Relaxed crystal structures

RbNaCrO4 (P63), relaxed in r2SCAN+rVV10:
{"group": "P6_3", "cell": {"a": 5.567, "c": 9.362}, "sites": [["Rb", "2a", 0, 0, 0], ["Na", "2b", "1/3", "2/3", 0.2117], ["Cr", "2b", "1/3", "2/3", 0.8015], ["O", "2b", "1/3", "2/3", 0.9767], ["O", "6c", 0.0846, 0.365, 0.7453]]}

RbAlSiO4 (P63), relaxed in r2SCAN+rVV10:
{"group": "P6_3", "cell": {"a": 5.233, "c": 8.795}, "sites": [["Rb", "2a", 0, 0, 0], ["Al", "2b", "1/3", "2/3", 0.1912], ["Si", "2b", "1/3", "2/3", 0.8095], ["O", "2b", "1/3", "2/3", 0.9936], ["O", "6c", 0.0143, 0.4065, 0.7512]]}

RbAlTiO4 (P21/m), relaxed in r2SCAN+rVV10:
{"group": "P2_1/m", "cell": {"a": 5.012, "b": 5.81, "c": 6.775, "beta": 103.35}, "sites": [["Rb", "2e", 0.6963, 0.25, 0.4999], ["Al", "2e", 0.4968, 0.25, -0.0065], ["Ti", "2a", 0, 0, 0], ["O", "4f", 0.3851, 0.0011, 0.148], ["O", "2e", 0.877, 0.25, 0.1496], ["O", "2e", 0.1223, 0.25, 0.8457]]}

RbScZrO4 (P21/m), relaxed in r2SCAN+rVV10:
{"group": "P2_1/m", "cell": {"a": 5.526, "b": 6.405, "c": 6.873, "beta": 104.82}, "sites": [["Rb", "2e", 0.6876, 0.25, 0.4944], ["Sc", "2e", 0.4942, 0.25, -0.0154], ["Zr", "2a", 0, 0, 0], ["O", "4f", 0.3799, 0.0029, 0.156], ["O", "2e", 0.8808, 0.25, 0.1519], ["O", "2e", 0.1082, 0.25, 0.8392]]}

RbMgNbO4 (P21/m), relaxed in r2SCAN+rVV10:
{"group": "P2_1/m", "cell": {"a": 5.3, "b": 6.162, "c": 6.763, "beta": 104.11}, "sites": [["Rb", "2e", 0.6719, 0.25, 0.4918], ["Mg", "2e", 0.4937, 0.25, -0.0122], ["Nb", "2a", 0, 0, 0], ["O", "4f", 0.3627, 0.0021, 0.1518], ["O", "2e", 0.9001, 0.25, 0.1591], ["O", "2e", 0.0959, 0.25, 0.8361]]}

RbMgPO4 (R-3), relaxed in r2SCAN+rVV10:
{"group": "R-3", "cell": {"a": 4.892, "c": 28.87}, "sites": [["Rb", "6c", 0, 0, 0.2899], ["Mg", "6c", 0, 0, 0.1643], ["P", "6c", 0, 0, 0.5585], ["O", "6c", 0, 0, 0.6113], ["O", "18f", 0.3039, 0.0069, 0.5405]]}

RbTi2O3N (P-1), relaxed in r2SCAN+rVV10:
{"group": "P-1", "cell": {"a": 5.189, "b": 5.949, "c": 6.951, "alpha": 104.75, "beta": 82.4, "gamma": 90.4}, "sites": [["Rb", "2i", 0.2199, 0.2703, 0.4984], ["Ti", "2i", 0.2423, 0.1131, -0.0225], ["Ti", "2i", 0.2441, 0.642, 0.0224], ["N", "2i", 0.0566, 0.9236, 0.1585], ["O", "2i", 0.0589, 0.4175, 0.1475], ["O", "2i", 0.5643, 0.1744, 0.1482], ["O", "2i", 0.5511, 0.6713, 0.1556]]}

RbCuWS4 (I-4), relaxed in r2SCAN+rVV10:
{"group": "I-4", "cell": {"a": 8.031, "c": 5.4}, "sites": [["Rb", "2c", 0, 0.5, 0.25], ["W", "2a", 0, 0, 0], ["Cu", "2b", 0, 0, 0.5], ["S", "8g", 0.1959, 0.11, 0.237]]}

RbScTiO4 (P-1), relaxed in r2SCAN+rVV10:
{"group": "P-1", "cell": {"a": 5.28, "b": 6.125, "c": 6.891, "alpha": 104.28, "beta": 82.38, "gamma": 90.42}, "sites": [["Rb", "2i", 0.2077, 0.2649, 0.5009], ["Sc", "2i", 0.2535, 0.1242, -0.0118], ["Ti", "2i", 0.2494, 0.6326, 0.0113], ["O", "2i", 0.069, 0.9056, 0.1616], ["O", "2i", 0.049, 0.4247, 0.1502], ["O", "2i", 0.5679, 0.1848, 0.1512], ["O", "2i", 0.545, 0.6554, 0.1558]]}

RbSc2O3F (P21/m), relaxed in r2SCAN+rVV10:
{"group": "P2_1/m", "cell": {"a": 5.531, "b": 6.319, "c": 6.83, "beta": 106.31}, "sites": [["Rb", "2e", 0.6757, 0.25, 0.5002], ["Sc", "2e", 0.4666, 0.25, -0.0274], ["Sc", "2a", 0, 0, 0], ["O", "4f", 0.3802, 0.0004, 0.1519], ["F", "2e", 0.8937, 0.25, 0.1715], ["O", "2e", 0.0939, 0.25, 0.8388]]}

RbScTiO4 (R-3), relaxed in r2SCAN+rVV10:
{"group": "R-3", "cell": {"a": 5.301, "c": 29.638}, "sites": [["Rb", "6c", 0, 0, 0.2888], ["Sc", "6c", 0, 0, 0.1637], ["Ti", "6c", 0, 0, 0.5588], ["O", "6c", 0, 0, 0.6168], ["O", "18f", 0.3391, 0.008, 0.5387]]}

RbScTiO4 (P21/m), relaxed in r2SCAN+rVV10:
{"group": "P2_1/m", "cell": {"a": 6.108, "b": 3.953, "c": 8.462, "beta": 100.25}, "sites": [["Rb", "2e", 0.2359, 0.75, 0.4401], ["Sc", "2e", 0.1573, 0.25, 0.1114], ["Ti", "2e", 0.6585, 0.25, 0.1306], ["O", "2e", 0.15, 0.75, 0.0549], ["O", "2e", 0.6324, 0.75, 0.0676], ["O", "2e", 0.4583, 0.25, 0.268], ["O", "2e", 0.9256, 0.25, 0.2675]]}

RbScTiO4 (P-1), relaxed in r2SCAN+rVV10:
{"group": "P-1", "cell": {"a": 6.116, "b": 3.947, "c": 8.425, "alpha": 85.54, "beta": 100.31, "gamma": 90.06}, "sites": [["Rb", "2i", 0.2371, 0.6893, 0.4452], ["Sc", "2i", 0.1574, 0.233, 0.1127], ["Ti", "2i", 0.6588, 0.2217, 0.1314], ["O", "2i", 0.1501, 0.7418, 0.0552], ["O", "2i", 0.6326, 0.7386, 0.0681], ["O", "2i", 0.459, 0.2059, 0.2699], ["O", "2i", 0.9258, 0.2055, 0.2695]]}
